Relaxed structures: P42/mnm MoO2(001) on I-4 ZnAl2Se4(100)

5 cells of MoO2(001) on 2 of ZnAl2Se4(100), with [2-10] along [001]; the film is strained by +0.9% and −1.2% in the plane and +0.5% along its normal. The learned potential PET-MAD placed the film on the substrate, for up to three pairs of terminations. DFT then relaxed up to 6 Å on each side of the interface, with the rest of the substrate held and the rest of the film rigid, and the same atoms of each slab alone.

The interface (28 Al, 45 Mo, 90 O, 56 Se and 14 Zn atoms), relaxed in r2SCAN+rVV10:
233
Lattice="0 10.8518 0 -11.0858 0 0 0 0 46.08" pbc="T T F"
Se -9.623 1.282 6.585
Se -4.08 1.282 6.585
Se -6.972 4.137 6.696
Se -1.429 4.137 6.696
Al -8.346 2.65 7.928
Al -2.803 2.65 7.928
Zn -10.737 0.457 8.417
Zn -5.194 0.457 8.417
Al -5.915 4.981 8.518
Al -0.372 4.981 8.518
Se -6.951 6.881 9.474
Se -1.408 6.881 9.474
Se -9.631 9.416 9.527
Se -4.088 9.416 9.527
Se -6.991 1.47 9.624
Se -1.448 1.47 9.624
Se -9.669 3.954 9.591
Se -4.126 3.954 9.591
Al -8.3 10.835 10.942
Al -2.757 10.835 10.942
Zn -8.328 5.45 10.974
Zn -2.785 5.45 10.974
Al -11.075 8.152 10.956
Al -5.532 8.152 10.956
Se -9.712 1.414 12.272
Se -4.169 1.414 12.272
Se -6.855 3.991 12.324
Se -1.312 3.991 12.324
Se -9.682 6.86 12.416
Se -4.14 6.86 12.416
Se -7.003 9.417 12.359
Se -1.46 9.417 12.359
Zn -5.543 0 13.727
Zn 0 0 13.727
Al -8.314 2.713 13.727
Al -2.772 2.713 13.727
Al -5.543 5.426 13.727
Al 0 5.426 13.727
Se -6.946 6.86 15.039
Se -1.403 6.86 15.039
Se -9.774 3.991 15.131
Se -4.231 3.991 15.131
Se -9.626 9.417 15.096
Se -4.083 9.417 15.096
Se -6.911 1.435 15.187
Se -1.368 1.435 15.187
Al -8.314 0 16.499
Al -2.772 0 16.499
Zn -8.314 5.426 16.499
Zn -2.772 5.426 16.499
Al -5.543 8.139 16.499
Al 0 8.139 16.499
Se -9.718 1.435 17.811
Se -4.175 1.435 17.811
Se -6.855 3.991 17.867
Se -1.312 3.991 17.867
Se -7.003 9.417 17.902
Se -1.46 9.417 17.902
Se -9.682 6.86 17.959
Se -4.14 6.86 17.959
Zn -5.543 0 19.27
Zn 0 0 19.27
Al -8.314 2.713 19.27
Al -2.772 2.713 19.27
Al -5.543 5.426 19.27
Al 0 5.426 19.27
Se -6.915 6.868 20.617
Se -1.417 6.876 20.552
Se -9.592 9.433 20.567
Se -6.862 1.44 20.71
Se -1.415 1.387 20.746
Se -9.758 4.026 20.673
Se -4.233 4.004 20.69
Se -4.123 9.358 20.654
Al -11.062 8.172 21.949
Al -8.287 0.005 22.002
Zn -2.821 5.516 22.028
Zn -8.256 5.439 22.051
Al -5.558 8.134 22.14
Al -2.807 10.758 22.05
Se -9.698 1.562 23.102
Se -1.458 4.005 23.392
Se -9.635 6.989 23.436
Se -6.963 3.9 23.46
Se -1.434 9.341 23.456
Se -7.014 9.468 23.504
Se -4.014 1.289 23.584
Se -4.147 6.853 23.654
Al -10.753 5.139 24.342
Zn -0.119 0.266 24.398
Al -5.012 4.753 24.439
Zn -5.978 0.513 24.774
Al -8.579 2.777 24.965
Al -2.521 2.533 25.071
Se -0.703 1.6 26.219
Se -9.634 4.531 26.205
Se -7.766 0.984 26.257
Se -4.258 3.531 26.303
O -2.753 0.759 28.542
O -1.365 4.078 28.485
O -7.97 6.204 28.519
O -0.445 7.324 28.473
O -3.578 8.364 28.457
O -7.107 9.477 28.454
O -10.257 10.49 28.505
Mo -0.946 0.229 28.552
O -5.711 1.897 28.561
Mo -7.509 2.415 28.575
O -9.3 2.973 28.572
Mo -3.131 4.647 28.571
O -4.912 5.289 28.565
Mo -9.762 6.73 28.6
Mo -5.34 8.938 28.648
O -0.465 1.681 29.749
O -7.996 0.966 29.774
Mo -4.224 1.349 29.831
O -3.592 3.18 29.77
Mo -10.871 3.487 29.816
O -7.076 3.859 29.828
O -10.241 5.316 29.803
Mo -6.447 5.677 29.834
O -2.641 6.038 29.847
O -5.822 7.516 29.84
Mo -2.011 7.849 29.816
O -9.299 8.182 29.793
O -1.385 9.665 29.83
Mo -8.682 10.01 29.811
O -4.886 10.376 29.822
O -2.763 0.852 31.14
O -5.69 1.837 31.145
O -9.425 2.987 31.128
O -1.264 3.988 31.118
O -4.986 5.181 31.145
O -7.918 6.167 31.142
O -0.552 7.356 31.119
O -3.474 8.346 31.123
O -7.212 9.522 31.123
O -10.129 10.521 31.111
Mo -0.915 0.254 31.154
Mo -7.553 2.406 31.16
Mo -3.123 4.591 31.162
Mo -9.776 6.758 31.188
Mo -5.35 8.933 31.223
Mo -4.229 1.344 32.394
Mo -10.887 3.498 32.375
Mo -6.455 5.664 32.393
Mo -2.015 7.848 32.377
Mo -8.673 10.02 32.371
O -8.033 0.984 32.488
O -0.433 1.68 32.484
O -3.593 3.161 32.49
O -7.09 3.852 32.493
O -10.255 5.32 32.489
O -2.644 6.029 32.498
O -5.821 7.488 32.503
O -9.305 8.202 32.488
O -1.379 9.668 32.492
O -4.864 10.382 32.507
Mo -0.906 0.251 33.828
O -2.787 0.85 33.829
O -5.682 1.819 33.828
Mo -7.558 2.421 33.828
O -9.439 3.021 33.829
O -1.248 3.99 33.828
Mo -3.124 4.591 33.828
O -5.004 5.191 33.829
O -7.899 6.16 33.828
Mo -9.775 6.762 33.828
O -0.57 7.362 33.829
O -3.465 8.33 33.828
Mo -5.341 8.932 33.828
O -7.221 9.532 33.829
O -10.116 10.501 33.828
O -8.02 1.014 35.229
O -0.451 1.655 35.229
O -3.585 3.184 35.229
O -7.102 3.825 35.229
O -10.237 5.355 35.229
O -2.668 5.995 35.229
O -5.802 7.525 35.229
O -9.319 8.165 35.229
O -1.368 9.695 35.229
O -4.885 10.336 35.229
Mo -4.234 1.334 35.415
Mo -10.885 3.504 35.415
Mo -6.451 5.675 35.415
Mo -2.017 7.845 35.415
Mo -8.668 10.015 35.415
Mo -0.907 0.248 36.652
O -2.781 0.833 36.653
O -5.688 1.83 36.654
Mo -7.559 2.418 36.652
O -9.433 3.003 36.653
O -1.254 4 36.654
Mo -3.125 4.588 36.652
O -4.998 5.173 36.653
O -7.906 6.171 36.654
Mo -9.776 6.759 36.652
O -0.564 7.344 36.653
O -3.471 8.341 36.654
Mo -5.342 8.929 36.652
O -7.216 9.514 36.653
O -10.123 10.511 36.654
O -8.024 0.97 37.932
O -0.444 1.696 37.933
O -3.59 3.14 37.932
O -7.095 3.866 37.933
O -10.242 5.311 37.932
O -2.661 6.037 37.933
O -5.807 7.481 37.932
O -9.312 8.207 37.933
O -1.373 9.652 37.932
O -4.878 10.377 37.933
Mo -4.231 1.334 37.979
Mo -10.883 3.504 37.979
Mo -6.448 5.674 37.979
Mo -2.014 7.845 37.979
Mo -8.665 10.015 37.979
Mo -0.909 0.248 39.108
Mo -7.561 2.418 39.108
Mo -3.126 4.588 39.108
Mo -9.778 6.758 39.108
Mo -5.344 8.929 39.108
O -2.669 0.812 39.342
O -5.802 1.86 39.339
O -9.321 2.982 39.342
O -1.367 4.03 39.339
O -4.886 5.152 39.342
O -8.019 6.201 39.339
O -0.452 7.323 39.342
O -3.584 8.371 39.339
O -7.104 9.493 39.342
O -10.236 10.541 39.339

The strained slab of P42/mnm MoO2(001) alone (45 Mo and 90 O atoms), relaxed in r2SCAN+rVV10:
135
Lattice="0 10.8518 0 -11.0858 0 0 0 0 24" pbc="T T F"
O -2.611 0.823 6.591
O -5.733 1.856 6.591
O -9.263 2.992 6.591
O -1.298 4.026 6.591
O -4.829 5.164 6.591
O -7.95 6.197 6.591
O -0.395 7.334 6.591
O -3.516 8.366 6.591
O -7.046 9.505 6.591
O -10.167 10.538 6.591
Mo -0.847 0.254 6.756
Mo -7.498 2.424 6.756
Mo -3.064 4.595 6.756
Mo -9.715 6.765 6.756
Mo -5.281 8.936 6.756
O -7.973 0.986 7.928
Mo -4.173 1.34 7.945
O -0.372 1.693 7.928
O -3.538 3.156 7.928
Mo -10.824 3.51 7.945
O -7.024 3.863 7.928
O -10.19 5.327 7.928
Mo -6.39 5.68 7.945
O -2.59 6.034 7.928
O -5.755 7.497 7.928
Mo -1.955 7.851 7.944
O -9.241 8.204 7.928
O -1.321 9.668 7.928
Mo -8.607 10.021 7.945
O -4.807 10.374 7.928
O -2.713 0.847 9.24
O -5.632 1.832 9.24
O -9.364 3.017 9.24
O -1.198 4.002 9.24
O -4.93 5.188 9.24
O -7.849 6.172 9.24
O -0.496 7.358 9.24
O -3.415 8.342 9.24
O -7.147 9.528 9.24
O -10.066 10.513 9.24
Mo -0.847 0.254 9.306
Mo -7.498 2.425 9.306
Mo -3.064 4.595 9.306
Mo -9.715 6.765 9.306
Mo -5.281 8.936 9.306
Mo -4.172 1.339 10.496
Mo -10.823 3.51 10.495
Mo -6.389 5.68 10.495
Mo -1.955 7.85 10.495
Mo -8.606 10.021 10.495
O -7.973 0.988 10.609
O -0.372 1.691 10.609
O -3.539 3.159 10.609
O -7.024 3.861 10.609
O -10.19 5.329 10.609
O -2.59 6.031 10.609
O -5.756 7.499 10.609
O -9.241 8.202 10.609
O -1.321 9.67 10.609
O -4.807 10.372 10.609
Mo -0.845 0.254 11.952
O -2.726 0.854 11.953
O -5.621 1.823 11.952
Mo -7.497 2.425 11.952
O -9.377 3.025 11.953
O -1.187 3.993 11.952
Mo -3.062 4.595 11.952
O -4.943 5.195 11.953
O -7.838 6.164 11.952
Mo -9.714 6.765 11.952
O -0.509 7.365 11.953
O -3.404 8.334 11.952
Mo -5.28 8.936 11.952
O -7.16 9.536 11.953
O -10.055 10.505 11.952
O -7.958 1.018 13.354
O -0.39 1.658 13.354
O -3.524 3.188 13.354
O -7.041 3.829 13.354
O -10.176 5.358 13.354
O -2.607 5.999 13.354
O -5.741 7.529 13.354
O -9.258 8.169 13.354
O -1.307 9.699 13.354
O -4.824 10.34 13.354
Mo -4.173 1.338 13.54
Mo -10.824 3.508 13.54
Mo -6.39 5.679 13.54
Mo -1.956 7.849 13.54
Mo -8.607 10.019 13.54
Mo -0.846 0.251 14.776
O -2.72 0.837 14.778
O -5.627 1.834 14.778
Mo -7.498 2.422 14.776
O -9.372 3.007 14.778
O -1.193 4.004 14.778
Mo -3.063 4.592 14.776
O -4.937 5.177 14.778
O -7.844 6.174 14.778
Mo -9.715 6.762 14.776
O -0.503 7.348 14.778
O -3.41 8.345 14.778
Mo -5.28 8.933 14.776
O -7.155 9.518 14.778
O -10.062 10.515 14.778
O -7.963 0.974 16.057
Mo -4.17 1.337 16.103
O -0.383 1.7 16.058
O -3.529 3.144 16.057
Mo -10.822 3.508 16.103
O -7.034 3.87 16.058
O -10.18 5.315 16.057
Mo -6.387 5.678 16.103
O -2.6 6.041 16.058
O -5.746 7.485 16.057
Mo -1.953 7.848 16.103
O -9.251 8.211 16.058
O -1.312 9.655 16.057
Mo -8.604 10.019 16.103
O -4.817 10.381 16.058
Mo -0.848 0.251 17.233
Mo -7.5 2.422 17.233
Mo -3.065 4.592 17.233
Mo -9.717 6.762 17.233
Mo -5.282 8.933 17.233
O -2.608 0.816 17.467
O -5.741 1.864 17.463
O -9.26 2.986 17.467
O -1.306 4.034 17.463
O -4.825 5.156 17.467
O -7.958 6.204 17.463
O -0.391 7.327 17.467
O -3.523 8.375 17.463
O -7.043 9.497 17.467
O -10.175 10.545 17.463
